Relaxed structures: Ag2P2O7

One point defect at a time was put into Ag2P2O7: O vacancy (site 2 of 3); O vacancy (site 3 of 3). The perfect cell has 33 atoms. Its lattice was held, and the atoms relaxed.

A neutral O vacancy (site 2 of 3) in Ag2P2O7 (C2/m), 33-atom cell, relaxed in r2SCAN:
32
Lattice="5.7141 0 4.3959 5.103 -4.4823 -4.2413 5.103 4.4823 -4.2413" pbc="T T T"
P 10.727 0 -6.945
O 9.442 0 -6.156
P 7.731 0 -5.918
O 7.491 -1.281 -5.186
O 7.491 1.281 -5.186
Ag 8.813 -2.728 -4.241
Ag 8.813 2.728 -4.241
O 9.958 -1.257 -3.254
O 9.958 1.257 -3.254
O 6.213 -3.19 -3.074
O 5.596 0 -3.087
O 6.213 3.19 -3.074
O 12.908 0 -2.943
P 9.541 0 -2.508
O 7.966 0 -2.374
P 6.465 0 -1.806
O 6.209 -1.277 -1.056
O 10.144 0 -1.101
O 6.209 1.277 -1.056
O 3.058 0 -0.984
O 9.64 -3.237 -0.878
O 9.64 3.237 -0.878
Ag 7.184 -2.757 0.132
Ag 7.184 2.757 0.132
Ag 10.697 -1.709 0.157
Ag 10.697 1.709 0.157
O 4.336 0 1.185
O 8.4 -1.279 1.313
O 8.4 1.279 1.313
P 8.069 0 2.017
O 6.517 0 2.441
P 4.946 0 2.598

A neutral O vacancy (site 2 of 3) in Ag2P2O7 (C2/m), 33-atom cell, relaxed in PBEsol:
32
Lattice="5.7283 0 4.3727 5.1614 -4.4552 -4.2783 5.1614 4.4552 -4.2783" pbc="T T T"
P 10.983 0 -6.758
O 9.577 0 -6.108
P 7.909 0 -5.994
O 7.59 -1.287 -5.263
O 7.59 1.287 -5.263
Ag 8.86 -2.718 -4.311
Ag 8.86 2.718 -4.311
O 9.971 -1.272 -3.273
O 9.971 1.272 -3.273
O 6.217 -3.149 -3.102
O 5.692 0 -3.127
O 13.1 0 -3.06
O 6.217 3.149 -3.102
P 9.593 0 -2.518
O 8.031 0 -2.255
P 6.494 0 -1.787
O 3.102 0 -1.09
O 10.309 0 -1.141
O 9.733 -3.193 -0.955
O 6.199 -1.277 -1.027
O 6.199 1.277 -1.027
O 9.733 3.193 -0.955
Ag 7.238 -2.849 -0.043
Ag 7.238 2.849 -0.043
Ag 10.823 -1.721 0.092
Ag 10.823 1.721 0.092
O 8.389 -1.291 1.172
O 4.297 0 1.154
O 8.389 1.291 1.172
P 8.085 0 1.886
O 6.537 0 2.357
P 4.973 0 2.559

A neutral O vacancy (site 3 of 3) in Ag2P2O7 (C2/m), 33-atom cell, relaxed in r2SCAN:
32
Lattice="5.7141 0 4.3959 5.103 -4.4823 -4.2413 5.103 4.4823 -4.2413" pbc="T T T"
P 10.649 0.525 -6.794
O 9.304 0.739 -6.033
P 7.754 0.183 -5.918
O 7.793 -1.228 -5.423
O 7.185 1.243 -4.994
Ag 8.861 -2.803 -4.265
Ag 5.155 -2.058 -4.087
Ag 8.435 2.632 -3.918
O 10.212 -1.343 -3.45
O 5.65 3.761 -3.331
O 9.837 1.154 -3.135
O 12.867 0.209 -2.955
O 5.691 -0.367 -2.928
P 9.686 -0.227 -2.517
O 8.118 -0.595 -2.437
P 6.737 -0.012 -1.858
O 6.686 -3.436 -1.743
O 6.796 1.493 -1.717
O 10.275 -0.317 -1.123
O 9.882 -3.371 -0.934
O 2.832 -0.088 -0.854
O 9.41 3.052 -0.852
O 6.468 -0.72 -0.54
Ag 7.282 2.846 0.033
Ag 7.204 -2.524 0.205
Ag 10.561 1.504 0.338
O 4.185 -0.131 1.261
O 8.521 -1.441 1.446
O 8.095 1.088 1.387
P 7.932 -0.199 2.112
O 6.402 -0.616 2.359
P 4.887 -0.242 2.643

A neutral O vacancy (site 3 of 3) in Ag2P2O7 (C2/m), 33-atom cell, relaxed in PBEsol:
32
Lattice="5.7283 0 4.3727 5.1614 -4.4552 -4.2783 5.1614 4.4552 -4.2783" pbc="T T T"
P 10.767 0.538 -6.885
O 9.412 0.73 -6.099
P 7.864 0.18 -5.982
O 7.887 -1.239 -5.485
O 7.294 1.248 -5.048
Ag 8.939 -2.778 -4.323
Ag 5.202 -2.027 -4.112
Ag 8.532 2.624 -3.985
O 10.285 -1.348 -3.49
O 5.712 3.738 -3.397
O 9.89 1.165 -3.174
O 5.754 -0.334 -3.011
O 12.966 0.198 -3.046
P 9.751 -0.226 -2.559
O 8.18 -0.615 -2.461
P 6.791 -0.016 -1.899
O 6.748 -3.485 -1.723
O 6.853 1.491 -1.729
O 10.361 -0.301 -1.158
O 9.968 -3.318 -0.992
O 2.873 -0.086 -0.878
O 9.481 3.033 -0.891
O 6.474 -0.768 -0.606
Ag 7.325 2.819 0.005
Ag 7.267 -2.524 0.144
Ag 10.688 1.531 0.223
O 4.194 -0.116 1.245
O 8.107 1.101 1.34
O 8.54 -1.445 1.391
P 7.955 -0.194 2.066
O 6.425 -0.624 2.338
P 4.908 -0.232 2.632
